Relaxed structures from a DFT study of one K atom on free-standing graphene with a trivacancy

They can include metastable forms and reference structures, such as a clean host or a free molecule. Learned potentials proposed many of the starting structures, and made any amorphous part.

A slab (C69K, net moment 1 μB), relaxed in r2SCAN+rVV10:
70
Lattice="14.7285 0 0 -7.3642 12.7552 0 0 0 14" pbc="T T F"
C 2.402 1.375 5.947
C 12.325 1.373 5.944
C -0.001 1.621 5.912
C -1.232 2.196 5.928
C 1.23 2.196 5.93
C -1.24 3.641 5.946
C 1.237 3.641 5.949
C -0.001 4.337 5.95
C 7.362 10.504 5.942
C 4.906 0.113 5.961
C 7.363 0.125 5.957
C 9.821 0.113 5.961
C 4.903 1.524 5.96
C 7.363 1.548 5.959
C 9.824 1.523 5.959
C 3.645 2.169 5.958
C 11.082 2.168 5.955
C 6.133 2.258 5.96
C 8.594 2.258 5.959
C 3.671 3.627 5.961
C 11.056 3.627 5.957
C 6.138 3.684 5.963
C 8.588 3.683 5.961
C -2.462 4.36 5.956
C 2.46 4.361 5.96
C 4.902 4.381 5.964
C 7.363 4.413 5.963
C 9.824 4.381 5.961
C -2.469 5.789 5.961
C -0.002 5.766 5.958
C 2.466 5.789 5.965
C 4.921 5.83 5.967
C 9.804 5.83 5.963
C 7.363 5.858 5.964
C -3.695 6.527 5.963
C -1.229 6.48 5.96
C 1.226 6.48 5.963
C 3.692 6.527 5.968
C 6.15 6.591 5.966
C 8.576 6.591 5.963
C -1.227 7.899 5.961
C 1.223 7.899 5.963
C -3.698 7.958 5.964
C 3.695 7.958 5.968
C 6.163 8.062 5.964
C 8.561 8.062 5.961
C -2.448 8.617 5.962
C -0.002 8.608 5.961
C 2.444 8.617 5.966
C -4.921 8.722 5.964
C 4.918 8.722 5.968
C 7.362 8.876 5.958
C -2.429 10.028 5.961
C -0.002 10.031 5.959
C 2.425 10.028 5.964
C -4.899 10.15 5.965
C 4.895 10.151 5.967
C -3.624 10.737 5.963
C -1.213 10.746 5.958
C 1.21 10.746 5.96
C 3.62 10.736 5.966
C -5.981 11.103 5.958
C 5.975 11.107 5.958
C -3.676 12.134 5.964
C 3.674 12.133 5.965
C -1.225 12.163 5.958
C 1.222 12.163 5.959
C -4.986 12.655 5.956
C 4.987 12.651 5.956
K 7.362 12.584 8.088
